Relaxed structures: P6/mmm NbB2(10-11) on Imm2 Cu2GeTe3(010)

8 cells of NbB2(10-11) on 4 of Cu2GeTe3(010), with [4-51-3] along [100]; the film is strained by −0.6% and −4.2% in the plane and +0.8% along its normal. The learned potential PET-MAD placed the film on the substrate, for up to three pairs of terminations. DFT then relaxed up to 6 Å on each side of the interface, with the rest of the substrate held and the rest of the film rigid, and the same atoms of each slab alone.

The interface (96 B, 16 Cu, 8 Ge, 48 Nb and 24 Te atoms), relaxed in r2SCAN+rVV10:
192
Lattice="-8.5597 0 0 -4.2799 -11.7723 0 0 0 38.4" pbc="T T F"
Te -10.706 -7.406 7.266
Te -6.427 -7.406 7.266
Te -6.427 -1.52 7.266
Te -2.147 -1.52 7.266
Cu -8.565 -6.286 7.946
Cu -4.285 -6.286 7.946
Cu -8.565 -0.4 7.946
Cu -4.285 -0.4 7.946
Ge -10.703 -8.641 9.52
Ge -6.423 -8.641 9.52
Ge -6.423 -2.755 9.52
Ge -2.143 -2.755 9.52
Te -8.562 -10.277 9.566
Te -4.283 -10.277 9.566
Te -8.562 -4.391 9.566
Te -4.283 -4.391 9.566
Cu -8.558 -11.756 11.645
Cu -4.278 -11.756 11.645
Cu -8.558 -5.87 11.645
Cu -4.278 -5.87 11.645
Te -10.698 -7.237 11.721
Te -6.418 -7.237 11.721
Te -6.418 -1.351 11.721
Te -2.139 -1.351 11.721
Te -4.253 -10.162 13.61
Cu -6.467 -8.913 13.63
Te -8.606 -10.251 13.697
Te -8.516 -4.314 13.658
Te -4.271 -4.324 13.676
Cu -2.108 -2.99 13.691
Cu -6.374 -2.92 13.741
Cu -10.697 -8.774 13.773
Ge -12.494 -11.639 15.729
Te -6.721 -7.426 15.694
Te -11.12 -7.238 15.842
Ge -8.784 -5.744 15.839
Te -1.702 -1.53 15.829
Te -5.951 -1.448 15.843
Ge -8.098 -11.433 16.042
Ge -4.712 -5.49 16.015
Te -4.881 -10.126 17.666
Te -7.906 -4.208 17.87
Te -9.316 -9.502 18.019
Cu -6.912 -8.355 18.037
Te -3.153 -3.76 17.956
Cu -3.184 -8.27 18.124
Cu -5.644 -2.493 18.13
Cu -1.767 -1.556 18.526
B -9.775 -10.617 19.94
B -3.389 -4.752 19.931
B -3.855 -9.087 19.957
B -6.532 -7.629 19.973
B -6.017 -3.218 20.016
B -8.667 -1.721 20.001
B -2.799 -0.248 19.979
B -9.223 -6.163 20.057
Nb -4.932 -11.172 20.347
Nb -9.711 -3.835 20.29
Nb -7.619 -9.685 20.415
Nb -10.283 -8.22 20.443
Nb -4.414 -6.779 20.435
Nb -7.103 -5.296 20.381
Nb -3.877 -2.339 20.384
Nb -6.548 -0.885 20.419
B -8.144 -7.375 20.536
B -2.259 -5.937 20.469
B -4.393 -0.04 20.488
B -11.35 -10.339 20.559
B -5.452 -8.865 20.573
B -4.952 -4.473 20.574
B -7.606 -2.952 20.604
B -1.713 -1.487 20.611
B -2.216 -2.491 22.039
B -11.85 -11.288 22.058
B -5.948 -9.839 22.061
B -8.631 -8.365 22.084
B -2.756 -6.873 22.065
B -5.436 -5.412 22.069
B -8.108 -3.952 22.059
B -4.894 -0.99 22.05
Nb -9.698 -10.445 22.449
Nb -6.488 -7.512 22.428
Nb -9.167 -6.038 22.448
Nb -3.279 -4.557 22.427
Nb -5.954 -3.095 22.437
Nb -8.634 -1.616 22.427
Nb -2.734 -0.159 22.41
Nb -3.804 -8.974 22.465
B -9.693 -3.715 22.748
B -4.873 -11.06 22.777
B -7.545 -9.596 22.777
B -10.223 -8.119 22.787
B -4.339 -6.648 22.773
B -7.021 -5.179 22.779
B -3.805 -2.232 22.761
B -6.48 -0.76 22.766
B -8.057 -10.584 24.173
B -10.732 -9.113 24.177
B -4.85 -7.632 24.172
B -7.525 -6.168 24.175
B -10.205 -4.692 24.167
B -4.313 -3.226 24.165
B -6.987 -1.747 24.165
B -1.107 -0.282 24.173
Nb -8.578 -8.246 24.544
Nb -8.044 -3.832 24.53
Nb -2.158 -2.356 24.541
Nb -4.831 -0.89 24.54
Nb -11.792 -11.199 24.555
Nb -5.903 -9.724 24.55
Nb -2.695 -6.767 24.554
Nb -5.368 -5.301 24.558
B -9.641 -10.334 24.891
B -3.756 -8.862 24.891
B -6.431 -7.391 24.891
B -9.106 -5.919 24.891
B -3.221 -4.447 24.891
B -5.896 -2.976 24.891
B -8.571 -1.504 24.891
B -2.686 -0.033 24.891
B -10.138 -11.304 26.291
B -4.253 -9.833 26.291
B -6.928 -8.361 26.291
B -9.603 -6.89 26.291
B -3.718 -5.418 26.291
B -6.393 -3.947 26.291
B -9.068 -2.475 26.291
B -3.183 -1.004 26.291
Nb -7.981 -10.444 26.639
Nb -10.656 -8.973 26.639
Nb -4.771 -7.501 26.639
Nb -7.446 -6.03 26.639
Nb -10.121 -4.558 26.639
Nb -4.237 -3.087 26.639
Nb -6.911 -1.615 26.639
Nb -1.027 -0.143 26.639
B -11.715 -11.051 26.995
B -5.831 -9.579 26.995
B -8.505 -8.107 26.995
B -2.621 -6.636 26.995
B -5.296 -5.164 26.995
B -7.971 -3.693 26.995
B -2.086 -2.221 26.995
B -4.761 -0.75 26.995
B -6.331 -10.568 28.394
B -9.006 -9.097 28.394
B -3.121 -7.625 28.394
B -5.796 -6.154 28.394
B -8.47 -4.682 28.394
B -2.586 -3.211 28.394
B -5.261 -1.739 28.394
B -7.936 -0.268 28.394
Nb -10.062 -11.18 28.73
Nb -4.178 -9.709 28.73
Nb -6.853 -8.237 28.73
Nb -9.527 -6.766 28.73
Nb -3.643 -5.294 28.73
Nb -6.317 -3.823 28.73
Nb -8.992 -2.351 28.73
Nb -3.108 -0.879 28.73
B -7.92 -10.335 29.089
B -10.595 -8.864 29.089
B -4.71 -7.392 29.089
B -7.385 -5.921 29.089
B -10.06 -4.449 29.089
B -4.175 -2.977 29.089
B -6.85 -1.506 29.089
B -0.965 -0.034 29.089
B -8.407 -11.291 30.74
Nb -6.254 -10.444 30.741
B -11.082 -9.819 30.74
Nb -8.929 -8.972 30.741
B -5.197 -8.348 30.74
Nb -3.044 -7.501 30.741
B -7.872 -6.876 30.74
Nb -5.719 -6.029 30.741
B -1.987 -5.405 30.74
Nb -8.394 -4.558 30.741
B -4.662 -3.933 30.74
Nb -2.509 -3.086 30.741
B -7.337 -2.462 30.74
Nb -5.184 -1.615 30.741
B -1.452 -0.99 30.74
Nb -7.859 -0.143 30.741
B -10.024 -11.096 31.157
B -4.139 -9.624 31.157
B -6.814 -8.153 31.157
B -9.489 -6.681 31.157
B -3.604 -5.21 31.157
B -6.279 -3.738 31.157
B -8.954 -2.267 31.157
B -3.069 -0.795 31.157

The strained slab of P6/mmm NbB2(10-11) alone (96 B and 48 Nb atoms), relaxed in r2SCAN+rVV10:
144
Lattice="-8.5597 0 0 -4.2799 -11.7723 0 0 0 25.6" pbc="T T F"
B -9.698 -10.501 7.217
B -3.813 -9.03 7.217
B -6.488 -7.558 7.217
B -9.162 -6.087 7.217
B -3.278 -4.615 7.217
B -5.953 -3.143 7.217
B -8.628 -1.672 7.217
B -2.743 -0.2 7.217
B -8.639 -11.766 7.546
B -11.314 -10.294 7.545
B -5.429 -8.823 7.546
B -8.104 -7.351 7.547
B -2.219 -5.88 7.545
B -4.894 -4.408 7.545
B -7.569 -2.937 7.547
B -1.684 -1.465 7.548
Nb -4.901 -11.13 7.637
Nb -7.576 -9.659 7.637
Nb -10.251 -8.187 7.637
Nb -4.366 -6.716 7.637
Nb -7.041 -5.244 7.637
Nb -9.716 -3.773 7.637
Nb -3.832 -2.301 7.637
Nb -6.506 -0.83 7.637
B -11.809 -11.264 9.291
B -5.924 -9.793 9.291
B -8.599 -8.321 9.291
B -2.714 -6.85 9.291
B -5.389 -5.378 9.291
B -8.064 -3.907 9.291
B -2.179 -2.435 9.29
B -4.854 -0.963 9.291
Nb -9.661 -10.421 9.647
Nb -3.777 -8.95 9.647
Nb -6.452 -7.478 9.647
Nb -9.127 -6.007 9.647
Nb -3.242 -4.535 9.647
Nb -5.917 -3.064 9.647
Nb -8.591 -1.592 9.647
Nb -2.707 -0.121 9.647
B -4.843 -11.038 9.98
B -7.518 -9.566 9.98
B -10.193 -8.095 9.98
B -4.308 -6.623 9.98
B -6.983 -5.152 9.98
B -9.658 -3.68 9.98
B -3.773 -2.208 9.98
B -6.448 -0.737 9.98
B -8.033 -10.564 11.378
B -10.708 -9.092 11.378
B -4.823 -7.621 11.378
B -7.498 -6.149 11.378
B -10.173 -4.678 11.378
B -4.288 -3.206 11.378
B -6.963 -1.734 11.378
B -1.078 -0.263 11.378
Nb -11.763 -11.173 11.753
Nb -5.878 -9.701 11.753
Nb -8.553 -8.23 11.753
Nb -2.668 -6.758 11.753
Nb -5.343 -5.287 11.753
Nb -8.018 -3.815 11.753
Nb -2.134 -2.344 11.753
Nb -4.808 -0.872 11.753
B -9.617 -10.315 12.101
B -3.732 -8.843 12.101
B -6.407 -7.372 12.101
B -9.082 -5.9 12.101
B -3.197 -4.429 12.101
B -5.872 -2.957 12.101
B -8.547 -1.486 12.101
B -2.662 -0.014 12.101
B -10.114 -11.286 13.501
B -4.229 -9.814 13.501
B -6.904 -8.343 13.501
B -9.579 -6.871 13.501
B -3.694 -5.399 13.501
B -6.369 -3.928 13.501
B -9.044 -2.456 13.501
B -3.159 -0.985 13.501
Nb -7.957 -10.426 13.848
Nb -10.632 -8.954 13.848
Nb -4.748 -7.482 13.848
Nb -7.423 -6.011 13.848
Nb -10.097 -4.54 13.848
Nb -4.213 -3.068 13.848
Nb -6.888 -1.596 13.848
Nb -1.003 -0.125 13.848
B -11.691 -11.032 14.205
B -5.807 -9.56 14.205
B -8.482 -8.089 14.205
B -2.597 -6.617 14.205
B -5.272 -5.146 14.205
B -7.947 -3.674 14.205
B -2.062 -2.203 14.205
B -4.737 -0.731 14.205
B -6.307 -10.55 15.604
B -8.982 -9.078 15.604
B -3.097 -7.607 15.604
B -5.772 -6.135 15.604
B -8.447 -4.664 15.604
B -2.562 -3.192 15.604
B -5.237 -1.72 15.604
B -7.912 -0.249 15.604
Nb -10.039 -11.162 15.939
Nb -4.154 -9.69 15.939
Nb -6.829 -8.218 15.939
Nb -9.504 -6.747 15.939
Nb -3.619 -5.275 15.939
Nb -6.294 -3.804 15.939
Nb -8.969 -2.332 15.939
Nb -3.084 -0.861 15.939
B -7.896 -10.316 16.299
B -10.571 -8.845 16.299
B -4.686 -7.373 16.299
B -7.361 -5.902 16.299
B -10.036 -4.43 16.299
B -4.151 -2.959 16.299
B -6.826 -1.487 16.299
B -0.941 -0.016 16.299
B -8.383 -11.272 17.95
B -11.058 -9.801 17.95
B -5.173 -8.329 17.95
B -7.848 -6.857 17.95
B -1.963 -5.386 17.95
B -4.638 -3.914 17.95
B -7.313 -2.443 17.95
B -1.428 -0.971 17.95
Nb -6.23 -10.425 17.951
Nb -8.905 -8.954 17.951
Nb -3.02 -7.482 17.951
Nb -5.695 -6.011 17.951
Nb -8.37 -4.539 17.951
Nb -2.485 -3.067 17.951
Nb -5.16 -1.596 17.951
Nb -7.835 -0.124 17.951
B -10 -11.077 18.367
B -4.115 -9.606 18.367
B -6.79 -8.134 18.367
B -9.465 -6.663 18.367
B -3.58 -5.191 18.367
B -6.255 -3.72 18.367
B -8.93 -2.248 18.367
B -3.045 -0.776 18.367
